Relaxed surfaces of HfZr3C2 (P-3m1)

Miller indices refer to the conventional cell with roughly a = 6.6 Å, c = 5.4 Å. A slab's termination, or an adsorbate's site, needn't be the most stable one. Unless it was free, the lattice is the bulk crystal's, which may come from another functional.

A (0001) slab with H added as an adsorbate (8 C, 1 H, 4 Hf and 12 Zr atoms), relaxed in RPBE with the first 12 atoms held:
25
Lattice="6.6716 0 0 -3.3358 5.7778 0 0 0 23.0194" pbc="T T F"
Zr 1.66 0.958 6.289
Zr 5.012 0.958 6.289
Hf 0 3.852 6.333
Zr 3.336 3.861 6.289
C 0 0 7.526
C 3.336 0 7.526
C -1.667 2.889 7.526
C 1.667 2.889 7.526
Zr 0 1.922 8.831
Hf 3.336 1.926 8.788
Zr -1.671 4.817 8.831
Zr 1.671 4.817 8.831
Zr 1.656 1.045 11.699
Zr 5.015 1.045 11.699
Hf 0 3.939 11.725
Zr 3.336 3.955 11.7
C 0 0.089 12.996
C 3.336 0.088 12.992
C -1.666 2.978 12.996
C 1.666 2.978 12.996
Zr 0 2.025 14.239
Hf 3.336 2.013 14.178
Zr -1.658 4.899 14.238
Zr 1.658 4.899 14.238
H 0 3.941 15.262

A (0001) slab with H added as an adsorbate (8 C, 1 H, 4 Hf and 12 Zr atoms), relaxed in RPBE with the first 12 atoms held:
25
Lattice="6.6716 0 0 -3.3358 5.7778 0 0 0 23.0194" pbc="T T F"
Zr 1.66 0.958 6.289
Zr 5.012 0.958 6.289
Hf 0 3.852 6.333
Zr 3.336 3.861 6.289
C 0 0 7.526
C 3.336 0 7.526
C -1.667 2.889 7.526
C 1.667 2.889 7.526
Zr 0 1.922 8.831
Hf 3.336 1.926 8.788
Zr -1.671 4.817 8.831
Zr 1.671 4.817 8.831
Zr 1.735 0.915 11.695
Zr 5.063 0.914 11.695
Hf 0.062 3.816 11.739
Zr 3.398 3.813 11.686
C -1.606 2.847 12.995
C 1.731 2.848 12.997
C -3.273 5.733 12.993
C 0.062 5.736 12.99
Zr 0.06 1.871 14.214
Hf 3.399 1.899 14.193
Zr -1.623 4.771 14.234
Zr 1.748 4.772 14.233
H 3.396 3.758 15.225

A (0001) slab with OH added as an adsorbate (8 C, 1 H, 4 Hf, 1 O and 12 Zr atoms), relaxed in RPBE with the first 12 atoms held:
26
Lattice="6.6716 0 0 -3.3358 5.7778 0 0 0 23.0194" pbc="T T F"
Zr 1.66 0.958 6.289
Zr 5.012 0.958 6.289
Hf 0 3.852 6.333
Zr 3.336 3.861 6.289
C 0 0 7.526
C 3.336 0 7.526
C -1.667 2.889 7.526
C 1.667 2.889 7.526
Zr 0 1.922 8.831
Hf 3.336 1.926 8.788
Zr -1.671 4.817 8.831
Zr 1.671 4.817 8.831
Zr 1.696 0.931 11.681
Zr 5.061 0.93 11.683
Hf 0.041 3.828 11.713
Zr 3.378 3.844 11.681
C -1.62 2.869 12.987
C 1.704 2.868 12.986
C 0.041 5.746 12.987
C -3.294 5.754 12.991
Hf 3.376 1.903 14.142
Zr 0.041 1.912 14.244
Zr -1.618 4.786 14.242
Zr 1.7 4.786 14.244
O 0.043 3.827 15.582
H 0.043 3.827 16.551

A (0001) slab with OH added as an adsorbate (8 C, 1 H, 4 Hf, 1 O and 12 Zr atoms), relaxed in RPBE with the first 12 atoms held:
26
Lattice="6.6716 0 0 -3.3358 5.7778 0 0 0 23.0194" pbc="T T F"
Zr 1.66 0.958 6.289
Zr 5.012 0.958 6.289
Hf 0 3.852 6.333
Zr 3.336 3.861 6.289
C 0 0 7.526
C 3.336 0 7.526
C -1.667 2.889 7.526
C 1.667 2.889 7.526
Zr 0 1.922 8.831
Hf 3.336 1.926 8.788
Zr -1.671 4.817 8.831
Zr 1.671 4.817 8.831
Zr 1.688 0.952 11.681
Zr 5.03 0.965 11.682
Hf 0.015 3.839 11.727
Zr 3.37 3.839 11.683
C -1.642 2.882 12.982
C 1.689 2.87 13
C -3.305 5.773 12.992
C 0.014 5.772 13
Zr 0.026 1.902 14.243
Hf 3.349 1.911 14.205
Zr -1.655 4.815 14.244
Zr 1.702 4.813 14.182
O 1.76 0.995 15.557
H 1.793 1.014 16.525

A (0001) slab (8 C, 4 Hf and 12 Zr atoms), relaxed in RPBE with the first 12 atoms held:
24
Lattice="6.6716 0 0 -3.3358 5.7778 0 0 0 23.0194" pbc="T T F"
Zr 1.66 0.958 6.289
Zr 5.012 0.958 6.289
Hf 0 3.852 6.333
Zr 3.336 3.861 6.289
C 0 0 7.526
C 3.336 0 7.526
C -1.667 2.889 7.526
C 1.667 2.889 7.526
Zr 0 1.922 8.831
Hf 3.336 1.926 8.788
Zr -1.671 4.817 8.831
Zr 1.671 4.817 8.831
Zr 1.693 0.956 11.697
Zr 5.035 0.956 11.697
Hf 0.028 3.847 11.74
Zr 3.365 3.85 11.697
C -1.641 2.883 12.998
C 1.696 2.884 12.996
C -3.307 5.773 12.994
C 0.028 5.773 12.996
Zr 0.028 1.911 14.237
Hf 3.364 1.921 14.193
Zr -1.648 4.814 14.237
Zr 1.705 4.815 14.237

A (0001) slab with F added as an adsorbate (8 C, 1 F, 4 Hf and 12 Zr atoms, net moment 1.2 μB), relaxed in r2SCAN with the first 12 atoms held:
25
Lattice="6.6205 0 0 -3.3102 5.7335 0 0 0 22.982" pbc="T T F"
Zr 1.643 0.949 6.3
Zr 4.977 0.949 6.3
Zr 3.31 3.836 6.3
Hf 0 3.822 6.364
C 0 0 7.527
C 3.31 0 7.509
C -1.655 2.867 7.509
C 1.655 2.867 7.509
Zr 0 1.906 8.85
Hf 3.31 1.911 8.783
Zr -1.66 4.78 8.85
Zr 1.66 4.78 8.85
Zr 1.643 1.033 11.631
Zr 4.977 1.033 11.631
Zr 3.31 3.925 11.631
Hf 0 3.909 11.672
C 0 0.089 12.959
C 3.31 0.073 12.974
C -1.642 2.962 12.973
C 1.642 2.962 12.973
Hf 3.31 2 14.087
Zr 0 2.003 14.184
Zr -1.653 4.864 14.185
Zr 1.653 4.864 14.185
F 0 3.911 15.466

A (0001) slab with F added as an adsorbate (8 C, 1 F, 4 Hf and 12 Zr atoms, net moment 1.4 μB), relaxed in r2SCAN with the first 12 atoms held:
25
Lattice="6.6205 0 0 -3.3102 5.7335 0 0 0 22.982" pbc="T T F"
Zr 1.643 0.949 6.3
Zr 4.977 0.949 6.3
Zr 3.31 3.836 6.3
Hf 0 3.822 6.364
C 0 0 7.527
C 3.31 0 7.509
C -1.655 2.867 7.509
C 1.655 2.867 7.509
Zr 0 1.906 8.85
Hf 3.31 1.911 8.783
Zr -1.66 4.78 8.85
Zr 1.66 4.78 8.85
Zr 1.661 1 11.625
Zr 4.96 1 11.625
Zr 3.31 3.877 11.609
Hf 0 3.88 11.687
C 0 0.038 12.959
C 3.31 0.05 12.958
C -1.666 2.927 12.972
C 1.666 2.927 12.972
Zr 0 1.948 14.145
Hf 3.31 1.978 14.126
Zr -1.669 4.834 14.179
Zr 1.669 4.834 14.179
F 3.31 3.795 15.432

A (0001) slab (8 C, 4 Hf and 12 Zr atoms, net moment 0.1 μB), relaxed in r2SCAN with the first 12 atoms held:
24
Lattice="6.6205 0 0 -3.3102 5.7335 0 0 0 22.982" pbc="T T F"
Zr 1.643 0.949 6.3
Zr 4.977 0.949 6.3
Zr 3.31 3.836 6.3
Hf 0 3.822 6.364
C 0 0 7.527
C 3.31 0 7.509
C -1.655 2.867 7.509
C 1.655 2.867 7.509
Zr 0 1.906 8.85
Hf 3.31 1.911 8.783
Zr -1.66 4.78 8.85
Zr 1.66 4.78 8.85
Zr 1.65 0.99 11.632
Zr 4.97 0.99 11.632
Zr 3.31 3.866 11.631
Hf 0 3.859 11.7
C 0 0.037 12.956
C 3.31 0.037 12.973
C -1.655 2.903 12.973
C 1.655 2.903 12.973
Hf 3.31 1.948 14.117
Zr 0 1.934 14.182
Zr -1.667 4.822 14.182
Zr 1.667 4.822 14.182

A (20-21) slab (20 C, 10 Hf and 30 Zr atoms), relaxed in r2SCAN:
60
Lattice="6.6205 0 0 -3.3102 12.2642 0 0 0 25.6776" pbc="T T F"
Zr 1.66 1.585 7.68
Zr 4.96 1.585 7.68
Hf 0 7.687 7.712
Zr 3.31 7.735 7.702
C 0 0.077 7.769
C 3.31 0.071 7.792
C -1.659 6.191 7.779
C 1.659 6.191 7.779
Zr -1.649 10.766 8.043
Zr 1.649 10.766 8.043
Zr 0 4.639 8.056
Hf 3.31 4.685 8.085
Zr 0 0.303 10.094
Hf 3.31 0.261 10.081
Zr -1.656 6.432 10.118
Zr 1.656 6.432 10.118
C 0 4.806 10.313
C 3.31 4.809 10.314
C -1.658 10.946 10.307
C 1.658 10.946 10.307
Zr 1.653 3.228 10.512
Zr 4.968 3.228 10.512
Zr 0 9.366 10.484
Hf 3.31 9.41 10.54
Zr 0 5.024 12.595
Hf 3.31 4.981 12.574
Zr -1.649 11.155 12.594
Zr 1.649 11.155 12.594
C 1.655 3.452 12.839
C 4.965 3.452 12.839
C 0 9.584 12.839
C 3.31 9.584 12.839
Hf 0 1.923 13.103
Zr 3.31 1.88 13.082
Zr -1.649 8.013 13.084
Zr 1.649 8.013 13.084
Hf 3.31 9.758 15.137
Zr 1.657 3.676 15.166
Zr 4.963 3.676 15.166
Zr 0 9.802 15.193
C 0 2.095 15.363
C 3.31 2.097 15.364
C -1.658 8.221 15.371
C 1.658 8.221 15.371
Zr 1.654 0.471 15.559
Zr 4.967 0.471 15.559
Hf 0 6.643 15.597
Zr 3.31 6.601 15.583
Hf 0 2.218 17.593
Zr 3.31 2.264 17.622
Zr -1.649 8.402 17.634
Zr 1.649 8.402 17.634
C 1.651 0.712 17.899
C 4.97 0.712 17.899
C 0 6.832 17.885
C 3.31 6.827 17.908
Zr 1.65 5.318 17.997
Zr 4.971 5.318 17.997
Zr 3.31 11.432 17.975
Hf 0 11.481 17.966

A (10-10) slab (8 C, 4 Hf and 12 Zr atoms), relaxed in r2SCAN with the first 8 atoms held:
24
Lattice="5.4208 0 0 0 6.6205 0 0 0 25.5126" pbc="T T F"
C 0 1.655 11.321
C 0 4.965 11.321
Hf 1.229 0 12.277
Zr 1.281 3.31 12.279
Zr 4.14 1.657 13.234
Zr 4.14 4.963 13.234
C 0 0 14.188
C 0 3.31 14.188
Zr 4.182 1.69 7.686
Zr 4.182 4.931 7.686
C 5.411 0 8.369
C 5.411 3.31 8.45
Zr 1.296 1.645 9.403
Zr 1.296 4.975 9.403
Zr 4.118 0 10.355
Hf 4.171 3.31 10.382
Zr 1.311 1.653 15.129
Zr 1.311 4.968 15.129
Hf 4.185 0 16.102
Zr 4.133 3.31 16.111
C 0.024 1.645 17.117
C 0.024 4.976 17.117
Zr 1.282 0 17.819
Hf 1.239 3.31 17.775

A (10-11) slab (12 C, 6 Hf and 18 Zr atoms, net moment 1.1 μB), relaxed in r2SCAN with the first 12 atoms held:
36
Lattice="6.6205 0 0 -3.3102 7.8904 0 0 0 25.3948" pbc="T T F"
Zr 3.31 0.065 11.439
Hf 0 0.103 11.475
C 1.655 1.641 11.711
C 4.965 1.641 11.711
Hf 3.31 3.179 11.948
Zr 0 3.217 11.984
Zr -1.653 5.875 13.406
Zr 1.653 5.875 13.406
C 0 7.448 13.681
C 3.31 7.448 13.681
Zr 1.657 1.131 13.956
Zr 4.963 1.131 13.956
Zr 0 4.265 7.608
Hf 3.31 4.333 7.655
C -1.652 5.838 7.777
C 1.652 5.838 7.777
Hf 0 7.276 8.167
Zr 3.31 7.362 8.152
Zr 1.637 2.154 9.478
Zr 4.984 2.154 9.478
C 0 3.729 9.749
C 3.31 3.715 9.744
Zr -1.651 5.34 10.086
Zr 1.651 5.34 10.086
Zr 3.31 3.751 15.318
Hf 0 3.789 15.352
C -1.657 5.37 15.65
C 1.657 5.37 15.65
Zr 0 6.949 15.905
Hf 3.31 6.913 15.872
Zr 1.648 1.764 17.246
Zr 4.972 1.764 17.246
C 0 3.277 17.596
C 3.31 3.261 17.613
Zr -1.664 4.814 17.787
Zr 1.664 4.814 17.787

A (21-31) slab (24 C, 12 Hf and 36 Zr atoms, net moment 0.4 μB), relaxed in r2SCAN with the first 24 atoms held:
72
Lattice="8.5566 0 0 -4.3071 11.9507 0 0 0 26.3492" pbc="T T F"
Zr 7.213 3.272 11.524
Hf 5.028 9.283 11.545
C -0.873 5.52 11.666
C -3.026 11.495 11.666
Hf 1.783 1.757 11.787
Zr -0.402 7.768 11.808
Zr 1.221 5.114 12.532
Zr -0.935 11.086 12.534
C 3.842 1.385 12.672
C 1.688 7.36 12.672
Zr 4.311 3.634 12.81
Zr 2.156 9.606 12.813
Zr 3.779 6.952 13.537
Hf 5.901 1.012 13.558
C 6.403 3.225 13.678
C 4.25 9.2 13.678
Hf -1.651 5.437 13.799
Zr -3.836 11.448 13.82
Zr -0.062 2.816 14.546
Zr -2.214 8.794 14.544
C 0.408 5.065 14.684
C -1.746 11.04 14.684
Zr 3.029 1.335 14.825
Zr 0.877 7.313 14.822
Hf 3.393 2.114 7.624
Zr 1.239 8.037 7.584
C 3.901 4.125 7.79
C 1.749 10.052 7.809
Zr 6.347 0.258 7.945
Hf 4.215 6.256 8
Zr 5.942 3.731 8.576
Zr 3.8 9.685 8.576
C 6.329 5.985 8.666
C 4.164 11.945 8.655
Zr 0.388 2.156 8.837
Zr -1.776 8.152 8.851
Zr -2.266 11.543 9.536
C 2.52 1.861 9.593
Hf -0.146 5.609 9.575
C 0.362 7.839 9.592
Zr 3.017 4.138 9.887
Hf 0.904 10.07 9.874
Zr 4.638 1.415 10.484
Zr 2.48 7.384 10.499
C 5.128 3.677 10.683
C 2.978 9.65 10.687
Zr 3.401 11.927 10.83
Zr 5.548 5.953 10.853
Hf 2.505 4.673 15.537
Zr 0.384 10.601 15.495
C 5.121 0.93 15.658
C 2.966 6.911 15.669
Zr 5.614 3.196 15.869
Hf 3.499 9.132 15.85
Zr 7.226 0.469 16.455
Zr 5.072 6.444 16.474
C -0.825 2.738 16.766
Zr -0.369 5.002 16.811
C -2.971 8.717 16.755
Zr -2.507 10.983 16.805
Hf -0.854 8.439 17.449
Zr 1.319 2.453 17.496
Hf 4.326 0.845 17.734
C 1.767 4.62 17.674
C -0.381 10.571 17.682
Zr 2.151 6.884 17.784
Zr 3.877 4.325 18.397
Zr 1.746 10.27 18.392
C 6.317 0.483 18.546
C 4.184 6.473 18.563
Zr 6.866 2.482 18.768
Zr 4.702 8.49 18.769

A (21-30) slab (20 C, 10 Hf and 30 Zr atoms, net moment 0.8 μB), relaxed in r2SCAN with the first 24 atoms held:
60
Lattice="5.4208 0 0 0 17.5162 0 0 0 25.4763" pbc="T T F"
Zr 4.14 10.636 10.748
Zr 4.14 1.874 10.751
C 0 0 11.112
C 0 8.758 11.112
Zr 1.281 6.881 11.475
Zr 1.281 15.642 11.473
Zr 4.14 5.006 11.836
Hf 4.192 13.763 11.834
C 0 3.128 12.195
C 0 11.886 12.195
Zr 1.281 1.25 12.555
Hf 1.229 10.009 12.556
Zr 4.14 8.13 12.918
Zr 4.14 16.891 12.916
C 0 6.256 13.279
C 0 15.014 13.279
Zr 1.281 4.381 13.64
Zr 1.281 13.136 13.642
Hf 4.192 2.502 14.001
Zr 4.14 11.262 14.003
C 0 0.626 14.362
C 0 9.384 14.362
Zr 1.281 7.505 14.722
Hf 1.229 16.265 14.724
Hf 4.24 1.123 7.714
Zr 4.247 9.845 7.672
C 0.091 8.206 8.025
C 0.095 16.993 7.989
Zr 1.24 6.4 8.266
Hf 1.216 15.202 8.303
Zr 4.134 4.304 8.663
Zr 4.175 13.076 8.675
C 5.377 2.479 8.91
C 5.375 11.216 8.893
Zr 1.34 0.663 9.379
Zr 1.351 9.411 9.394
Hf 4.135 7.54 9.701
Zr 4.091 16.304 9.691
C 0 5.625 9.939
C 0.006 14.386 9.949
Hf 1.256 3.741 10.358
Zr 1.317 12.493 10.352
Zr 4.103 5.637 15.117
Zr 4.11 14.392 15.113
C 5.415 3.746 15.525
C 5.417 12.509 15.539
Zr 1.335 1.841 15.796
Zr 1.34 10.594 15.781
Hf 4.123 8.72 16.08
Zr 4.069 17.493 16.081
C 0.053 6.913 16.583
C 0.046 15.683 16.555
Hf 1.241 5.068 16.744
Zr 1.255 13.831 16.789
Zr 4.187 2.965 17.222
Zr 4.205 11.698 17.224
C 5.317 1.152 17.477
C 5.328 9.882 17.47
Zr 1.206 8.262 17.799
Zr 1.171 17.037 17.803

A (01-12) slab (20 C, 10 Hf and 30 Zr atoms, net moment 0.5 μB), relaxed in r2SCAN with the first 22 atoms held:
60
Lattice="6.6205 0 0 0 12.6837 0 0 0 27.9358" pbc="T T F"
Zr 1.653 12.368 11.858
Zr 4.967 12.368 11.858
Hf 0 5.247 12.449
Zr 3.31 5.227 12.401
C 0 7.5 12.743
C 3.31 7.5 12.743
Hf 0 9.753 13.037
Zr 3.31 9.773 13.085
Zr 1.653 2.632 13.627
Zr 4.967 2.632 13.627
C 1.655 4.908 13.968
C 4.965 4.908 13.968
Zr 1.657 7.185 14.308
Zr 4.963 7.185 14.308
Zr 0 0.044 14.851
Hf 3.31 0.064 14.899
C 0 2.317 15.193
C 3.31 2.317 15.193
Zr 0 4.59 15.535
Hf 3.31 4.57 15.487
Zr 1.657 10.133 16.078
Zr 4.963 10.133 16.078
Zr 3.31 2.855 7.495
Hf 0 2.805 7.579
C 0 4.801 7.931
C 3.31 4.833 7.938
Zr 1.645 0.286 8.758
Zr 4.975 0.286 8.758
C 1.664 2.562 9.032
C 4.957 2.562 9.032
Zr 1.652 4.936 9.217
Zr 4.969 4.936 9.217
Zr 0 10.419 9.976
Hf 3.31 10.436 10.035
C 0 12.67 10.279
C 3.31 12.667 10.27
Hf 3.31 2.234 10.595
Zr 0 2.258 10.651
Zr 1.662 7.809 11.218
Zr 4.959 7.809 11.218
C 1.655 10.075 11.49
C 4.965 10.075 11.49
C 1.656 12.427 16.467
C 4.965 12.427 16.467
Zr 1.648 2.023 16.719
Zr 4.973 2.023 16.719
Zr 3.31 7.54 17.214
Hf 0 7.554 17.265
C 0 9.833 17.67
C 3.31 9.832 17.663
Hf 0 12.052 17.916
Zr 3.31 12.067 17.974
Zr 1.655 4.988 18.383
Zr 4.965 4.988 18.383
C 1.652 7.209 18.762
C 4.968 7.209 18.762
Zr 1.663 9.41 19.167
Zr 4.957 9.41 19.167
Hf 3.31 6.8 20.19
Zr 0 6.787 20.255

A (02-21) slab (20 C, 10 Hf and 30 Zr atoms, net moment 0.2 μB), relaxed in r2SCAN with the first 24 atoms held:
60
Lattice="6.6205 0 0 3.3102 12.2642 0 0 0 27.671" pbc="T T F"
Zr 1.653 5.478 11.477
Zr 4.967 5.478 11.477
Hf 3.31 11.563 11.453
Zr 6.62 11.608 11.48
C 1.655 3.452 12.568
C 4.965 3.452 12.568
C 3.31 9.584 12.568
C 6.62 9.584 12.568
Zr 1.657 1.426 13.66
Zr 4.963 1.426 13.66
Hf 3.31 7.604 13.684
Zr 6.62 7.559 13.657
Zr 3.31 4.136 14.014
Hf 6.62 4.091 13.987
Zr 4.967 10.27 14.011
Zr 8.274 10.27 14.011
C 3.31 2.112 15.103
C 6.62 2.112 15.103
C 4.965 8.244 15.103
C 8.276 8.244 15.103
Zr 3.31 0.087 16.191
Hf 6.62 0.132 16.218
Zr 4.963 6.218 16.194
Zr 8.278 6.218 16.194
C 1.683 6.087 7.842
C 6.614 12.211 7.871
Zr 1.657 4.143 8.644
Zr 4.975 4.145 8.697
Zr 3.312 10.261 8.677
Hf 6.613 10.289 8.707
Zr 6.662 6.861 8.943
Zr 1.661 0.712 8.967
Zr 4.936 0.746 8.983
Hf 3.268 6.86 9.009
C 3.311 4.809 10.02
C 6.623 4.814 10.008
C 4.955 10.932 10.022
C 8.283 10.938 10.02
Hf 3.324 2.802 11.109
Zr 6.61 2.763 11.101
Zr 4.957 8.891 11.11
Zr 8.283 8.879 11.091
Hf 6.63 8.889 16.537
Zr 1.668 2.803 16.56
Zr 4.946 2.816 16.578
Zr 3.296 8.94 16.592
C 6.62 6.893 17.645
C 1.644 0.76 17.656
C 4.972 0.755 17.659
C 3.31 6.88 17.669
Zr 3.364 4.81 18.718
Hf 6.594 4.865 18.669
Zr 4.954 10.986 18.711
Zr 8.296 10.953 18.698
Hf 3.304 1.418 18.924
Zr 6.622 1.429 19.044
Zr 4.977 7.555 19.027
Zr 8.265 7.556 18.973
C 5.005 5.61 19.827
C 3.312 11.736 19.816

A (11-22) slab (20 C, 10 Hf and 30 Zr atoms, net moment 1.1 μB), relaxed in r2SCAN with the first 18 atoms held:
60
Lattice="8.5566 0 0 0 11.467 0 0 0 25.4855" pbc="T T F"
Hf 4.212 3.822 11.596
Zr 4.245 9.558 11.636
C 2.154 2.867 11.694
C 2.154 8.6 11.694
Hf 0.095 1.911 11.792
Zr 0.062 7.642 11.752
C 0.873 0 12.743
Zr 2.966 0.954 12.684
C 0.873 5.734 12.743
Zr 2.963 6.688 12.686
Zr 7.339 4.779 12.799
Zr 7.336 10.513 12.802
Zr 1.684 3.825 13.734
Hf 1.651 9.556 13.693
Zr 6.057 1.909 13.849
C 8.149 2.867 13.791
C 8.149 8.6 13.791
Hf 6.09 7.645 13.889
Hf 5.252 1.809 7.721
C 7.176 2.515 7.733
Zr 5.251 7.565 7.735
Zr 8.079 0.846 8.506
C 6.049 5.768 8.623
C 5.991 11.416 8.602
Zr 3.991 4.856 8.657
Zr 8.035 6.796 8.669
Zr 3.914 10.555 8.685
Zr 6.884 3.829 9.43
C 4.751 2.883 9.571
C 4.707 8.616 9.601
Hf 6.741 9.552 9.613
Zr 2.637 1.915 9.688
Hf 2.691 7.632 9.729
C 3.424 0.008 10.641
C 3.44 5.727 10.641
Zr 5.537 0.949 10.693
Zr 1.323 4.807 10.72
Zr 5.573 6.718 10.683
Zr 1.324 10.521 10.716
C 6.868 0.002 14.838
Zr 0.422 0.931 14.781
Zr 4.753 4.782 14.816
C 6.869 5.732 14.849
Zr 0.427 6.686 14.766
Zr 4.738 10.472 14.785
Hf 7.626 3.828 15.758
Zr 7.641 9.555 15.801
C 5.57 2.852 15.937
Zr 3.499 7.651 15.873
C 5.578 8.574 15.871
Hf 3.475 1.919 16.089
Zr 6.346 0.863 16.805
Zr 6.359 6.656 16.812
Zr 2.265 10.468 16.784
C 4.271 11.446 16.849
C 4.29 5.753 16.897
Zr 2.233 4.8 16.996
Hf 5.038 9.63 17.692
C 3.166 3.163 17.811
Zr 5.075 3.917 17.841

A (10-12) slab (20 C, 10 Hf and 30 Zr atoms), relaxed in r2SCAN:
60
Lattice="6.6205 0 0 0 12.6837 0 0 0 27.2519" pbc="T T F"
Zr 1.657 11.259 8.068
Zr 4.982 11.287 8.069
Zr 3.314 4.178 8.556
Hf 6.548 4.18 8.578
C 3.311 12.644 8.711
C 0.012 12.664 8.687
Zr 3.321 8.669 9.244
Hf 0.012 8.704 9.299
Zr 1.663 1.376 9.357
Zr 4.97 1.397 9.424
C 4.942 3.688 9.881
C 1.663 10.085 9.941
C 4.979 10.087 9.938
Zr 1.667 6.095 10.448
Zr 4.971 6.072 10.465
Zr 0.013 11.534 10.746
Hf 3.321 11.5 10.702
C 0.007 7.517 11.192
C 3.325 7.515 11.194
Zr 0.007 3.497 11.598
Hf 3.353 3.532 11.645
Zr 4.973 8.938 11.942
Zr 1.671 8.931 11.953
C 1.673 4.921 12.411
C 4.985 4.94 12.462
Zr 1.679 0.925 12.861
Zr 4.989 0.912 12.86
Hf 0.024 6.307 13.128
Zr 3.317 6.33 13.174
C 0.015 2.321 13.619
C 3.344 2.321 13.619
Hf 0.024 11.02 14.111
Zr 3.317 10.996 14.065
Zr 1.679 3.718 14.378
Zr 4.989 3.731 14.378
C 1.673 12.405 14.827
C 4.985 12.387 14.776
Zr 1.671 8.395 15.286
Zr 4.973 8.389 15.296
Zr 0.007 1.146 15.64
Hf 3.353 1.111 15.594
C 0.007 9.81 16.046
C 3.325 9.811 16.044
Zr 0.013 5.792 16.492
Hf 3.321 5.827 16.536
Zr 1.667 11.232 16.79
Zr 4.971 11.255 16.774
C 1.663 7.242 17.297
C 4.979 7.24 17.3
C 4.942 0.955 17.358
Zr 4.97 3.246 17.814
Zr 1.663 3.266 17.882
Hf 0.012 8.623 17.939
Zr 3.321 8.658 17.994
C 3.311 4.683 18.527
C 0.012 4.663 18.551
Zr 3.314 0.465 18.682
Hf 6.548 0.463 18.66
Zr 4.982 6.04 19.17
Zr 1.657 6.068 19.17

A (11-22) slab (20 C, 10 Hf and 30 Zr atoms, net moment 1 μB), relaxed in r2SCAN with the first 24 atoms held:
60
Lattice="8.5566 0 0 0 11.467 0 0 0 26.4199" pbc="T T F"
Hf 6.774 9.556 11.538
C 4.715 2.867 11.636
Zr 6.807 3.825 11.579
C 4.715 8.6 11.636
Zr 2.623 1.909 11.694
Hf 2.656 7.645 11.734
Zr 5.525 0.954 12.629
Zr 5.528 6.688 12.626
C 3.434 0 12.685
Zr 1.341 4.779 12.744
C 3.434 5.734 12.685
Zr 1.344 10.513 12.741
Hf 4.212 3.822 13.636
C 2.154 2.867 13.734
C 2.154 8.6 13.734
Zr 4.245 9.558 13.676
Hf 0.095 1.911 13.832
Zr 0.062 7.642 13.791
Zr 2.966 0.954 14.723
Zr 2.963 6.688 14.726
C 0.873 0 14.782
Zr 7.339 4.779 14.839
C 0.873 5.734 14.782
Zr 7.336 10.513 14.841
Zr 7.806 1.787 7.7
Hf 7.733 7.503 7.718
C 8.438 0 8.577
Zr 6.42 4.819 8.622
C 8.427 5.737 8.571
Zr 6.433 10.563 8.609
C 7.335 2.866 9.526
Hf 0.729 3.999 9.49
C 7.324 8.602 9.52
Zr 0.76 9.7 9.458
Zr 5.211 7.661 9.611
Hf 5.26 1.932 9.657
C 5.977 0.006 10.583
Zr 8.097 0.923 10.623
C 5.972 5.739 10.586
Zr 8.089 6.673 10.616
Zr 3.904 4.774 10.69
Zr 3.899 10.509 10.7
Zr 1.684 3.835 15.721
Hf 1.66 9.575 15.679
Zr 6.057 1.913 15.793
C 8.167 2.851 15.833
Hf 6.111 7.653 15.822
C 8.186 8.595 15.841
Zr 0.357 0.919 16.818
Zr 0.395 6.657 16.805
C 6.818 5.726 16.885
C 6.788 11.453 16.904
Zr 4.794 4.626 16.954
Zr 4.803 10.294 16.975
C 5.72 2.875 17.832
Hf 7.682 3.785 17.751
C 5.747 8.546 17.833
Zr 7.722 9.528 17.798
Zr 6.346 1.088 18.726
Zr 6.347 6.757 18.73

A (11-20) slab (16 C, 8 Hf and 24 Zr atoms, net moment 1.8 μB), relaxed in r2SCAN with the first 24 atoms held:
48
Lattice="5.4208 0 0 0 11.467 0 0 0 26.5878" pbc="T T F"
C 0 0 10.81
Hf 4.192 1.911 10.81
Zr 1.281 3.825 10.81
C 0 5.734 10.81
Zr 4.14 7.642 10.81
Hf 1.229 9.556 10.81
Zr 1.281 0.954 12.467
C 0 2.867 12.465
Zr 4.14 4.779 12.463
Zr 1.281 6.688 12.463
C 0 8.6 12.465
Zr 4.14 10.513 12.467
C 0 0 14.12
Zr 4.14 1.909 14.12
Hf 1.229 3.822 14.12
C 0 5.734 14.12
Hf 4.192 7.645 14.12
Zr 1.281 9.558 14.12
Zr 1.281 0.954 15.774
C 0 2.867 15.776
Zr 4.14 4.779 15.778
Zr 1.281 6.688 15.778
C 0 8.6 15.776
Zr 4.14 10.513 15.774
Zr 4.233 1.773 7.56
Hf 1.196 3.97 7.62
Hf 4.227 7.497 7.62
Zr 1.187 9.694 7.56
C 0 0 7.656
C 0.002 5.734 7.655
C 0.005 2.861 9.087
C 5.415 8.606 9.087
Zr 1.347 0.942 9.189
Zr 4.083 4.781 9.193
Zr 1.339 6.686 9.194
Zr 4.073 10.525 9.189
Hf 4.129 1.916 17.38
Zr 1.353 3.824 17.381
Zr 4.074 7.647 17.385
Hf 1.298 9.555 17.375
C 0.003 -0.001 17.505
C 0.002 5.733 17.513
C 0.003 2.849 18.905
C 5.419 8.621 18.904
Zr 1.21 1.092 19.022
Zr 4.229 4.616 19.018
Zr 1.19 6.851 19.021
Zr 4.209 10.375 19.021

A (01-11) slab (12 C, 6 Hf and 18 Zr atoms, net moment 0.3 μB), relaxed in r2SCAN with the first 14 atoms held:
36
Lattice="6.6205 0 0 3.3102 7.8904 0 0 0 26.8169" pbc="T T F"
C 3.31 3.724 11.439
C 6.62 3.724 11.439
Zr 6.62 1.457 11.82
Hf 3.31 1.491 11.859
Zr 1.653 3.91 13.025
Zr 4.967 3.91 13.025
C 1.655 1.641 13.408
C 4.965 1.641 13.408
Zr 4.967 7.262 13.792
Zr 8.274 7.262 13.792
Zr 3.31 1.825 14.997
Hf 6.62 1.791 14.958
C 3.31 7.448 15.378
C 6.62 7.448 15.378
C 6.62 7.701 7.82
Zr 3.31 5.751 8.015
Hf 6.62 5.653 8.052
Zr 1.659 0.223 9.091
Zr 4.962 0.223 9.091
C 4.964 5.835 9.501
C 8.277 5.835 9.501
Zr 1.661 3.57 9.894
Zr 4.96 3.57 9.894
Hf 3.31 5.997 11.073
Zr 6.62 5.998 11.127
Zr 6.62 5.141 15.702
Hf 3.31 5.215 15.741
Zr 4.984 7.608 16.925
Zr 8.257 7.608 16.925
C 4.955 5.336 17.322
C 8.286 5.336 17.322
Zr 1.664 3.069 17.74
Zr 4.957 3.069 17.74
Hf 6.62 5.454 18.737
Zr 3.31 5.53 18.852
C 3.31 3.47 19.021
